Relaxed crystal structures

Ni6Al7 (R-3m), relaxed in r2SCAN:
{"group": "R-3m", "cell": {"a": 4.034, "c": 34.364}, "sites": [["Al", "3a", 0, 0, 0], ["Al", "6c", 0, 0, 0.1453], ["Al", "6c", 0, 0, 0.2864], ["Al", "6c", 0, 0, 0.431], ["Ni", "6c", 0, 0, 0.0735], ["Ni", "6c", 0, 0, 0.2159], ["Ni", "6c", 0, 0, 0.3586]]}

Rh4Pt2Al7 (R-3m), relaxed in PBE:
{"group": "R-3m", "cell": {"a": 4.244, "c": 36.4}, "sites": [["Al", "3a", 0, 0, 0], ["Al", "6c", 0, 0, 0.145], ["Al", "6c", 0, 0, 0.2865], ["Al", "6c", 0, 0, 0.4301], ["Rh", "6c", 0, 0, 0.0712], ["Pt", "6c", 0, 0, 0.2145], ["Rh", "6c", 0, 0, 0.3574]]}

Rh6Al5Si2 (R-3m), relaxed in r2SCAN:
{"group": "R-3m", "cell": {"a": 4.172, "c": 35.312}, "sites": [["Al", "3a", 0, 0, 0], ["Si", "6c", 0, 0, 0.1447], ["Al", "6c", 0, 0, 0.285], ["Al", "6c", 0, 0, 0.4333], ["Rh", "6c", 0, 0, 0.0736], ["Rh", "6c", 0, 0, 0.2118], ["Rh", "6c", 0, 0, 0.3581]]}

Rh4Pt2BeAl6 (R-3m), relaxed in r2SCAN:
{"group": "R-3m", "cell": {"a": 4.167, "c": 35.894}, "sites": [["Be", "3a", 0, 0, 0], ["Al", "6c", 0, 0, 0.1447], ["Al", "6c", 0, 0, 0.2882], ["Al", "6c", 0, 0, 0.4285], ["Rh", "6c", 0, 0, 0.0701], ["Pt", "6c", 0, 0, 0.2149], ["Rh", "6c", 0, 0, 0.3567]]}

Rh4Pt2Al7 (P-1), relaxed in r2SCAN:
{"group": "P-1", "cell": {"a": 6.652, "b": 6.656, "c": 6.626, "alpha": 113.38, "beta": 113.54, "gamma": 113.64}, "sites": [["Al", "1h", 0.5, 0.5, 0.5], ["Al", "2i", 0.9349, 0.2035, 0.343], ["Al", "2i", 0.3413, 0.9302, 0.2114], ["Al", "2i", 0.1955, 0.3372, 0.9286], ["Pt", "2i", 0.5822, 0.2922, 0.1485], ["Rh", "2i", 0.1497, 0.5813, 0.2935], ["Rh", "2i", 0.2933, 0.1512, 0.5867]]}
